Relaxed structures: In0.625Al0.25Ga0.125As/In0.625Al0.375As on InP(001)

Each layer is strained to the substrate's lattice, and an alloy is one quasirandom cell.

A superlattice of the two layers (Al14As48Ga4In30), relaxed in r2SCAN:
96
Lattice="8.3226 0 0 0 8.3226 0 0 0 35.7858" pbc="T T T"
Ga 4.17 4.181 0.848
Al 8.314 4.179 0.829
In 4.176 8.309 0.828
In 8.31 8.306 0.78
As 2.075 4.244 2.195
As 6.249 4.162 2.254
As 2.069 8.237 2.339
As 6.256 0.005 2.4
In 2.077 2.114 3.749
Al 6.244 2.109 3.695
Ga 2.079 6.209 3.69
Al 6.244 6.217 3.677
As 4.169 6.232 5.034
As 8.315 6.229 5.038
As 4.286 2.084 5.161
As 8.196 2.085 5.167
In 4.204 4.2 6.679
In 8.281 4.199 6.68
In 4.201 8.278 6.69
In 8.281 8.277 6.691
As 2.08 0.002 8.225
As 2.08 4.162 8.177
As 6.244 4.274 8.302
As 6.241 8.213 8.349
In 2.078 2.11 9.779
In 6.248 2.108 9.78
In 2.077 6.216 9.775
Al 6.247 6.214 9.776
As 4.272 6.152 11.228
As 8.211 6.154 11.247
As 0.001 2.165 11.371
As 4.163 2.174 11.352
Ga 4.204 4.205 12.737
Al 8.288 4.2 12.739
In 4.205 8.284 12.754
In 8.278 8.281 12.795
As 2.085 4.279 14.049
As 6.246 4.17 14.185
As 2.1 8.21 14.27
As 6.218 0.001 14.411
In 2.102 2.144 15.595
Al 6.221 2.14 15.649
Ga 2.102 6.18 15.623
Al 6.224 6.19 15.649
As 8.237 2.105 17.03
As 4.156 6.123 17.036
As 0.009 6.209 16.954
As 4.247 2.196 17.112
In 4.165 8.302 18.538
In 8.32 8.298 18.541
Al 4.164 4.178 18.551
In 8.319 4.18 18.598
As 2.201 4.163 20.026
As 6.119 4.185 20.019
As 2.083 -0.001 20.121
As 6.242 8.306 20.115
In 6.202 2.115 21.613
In 2.123 2.112 21.662
In 2.124 6.211 21.664
In 6.202 6.212 21.652
As 8.299 2.192 23.167
As 8.308 6.132 23.18
As 4.189 2.08 23.288
As 4.179 6.244 23.303
Al 4.198 0.003 24.635
In 8.272 0.004 24.625
Al 4.195 4.159 24.631
Al 8.282 4.159 24.623
As 2.077 4.16 25.89
As 2.184 0.001 25.994
As 6.237 4.161 26.072
As 6.123 0 26.176
In 2.119 2.112 27.507
Al 6.207 2.107 27.503
In 2.119 6.21 27.508
Al 6.207 6.215 27.505
As 8.224 2.064 28.893
As 8.223 6.258 28.899
As 4.267 2.183 29.02
As 4.267 6.14 29.026
In 8.288 4.158 30.444
In 4.198 0.004 30.506
In 8.285 0.004 30.502
Al 4.198 4.158 30.477
As 6.149 4.147 31.946
As 2.173 4.158 31.871
As 2.079 0.003 32.047
As 6.243 0.014 32.125
In 2.1 6.177 33.547
In 2.099 2.146 33.557
In 6.228 2.148 33.622
In 6.228 6.177 33.572
As 0.001 6.116 35.118
As 0.021 2.205 35.158
As 4.144 2.19 35.194
As 4.165 6.136 35.156
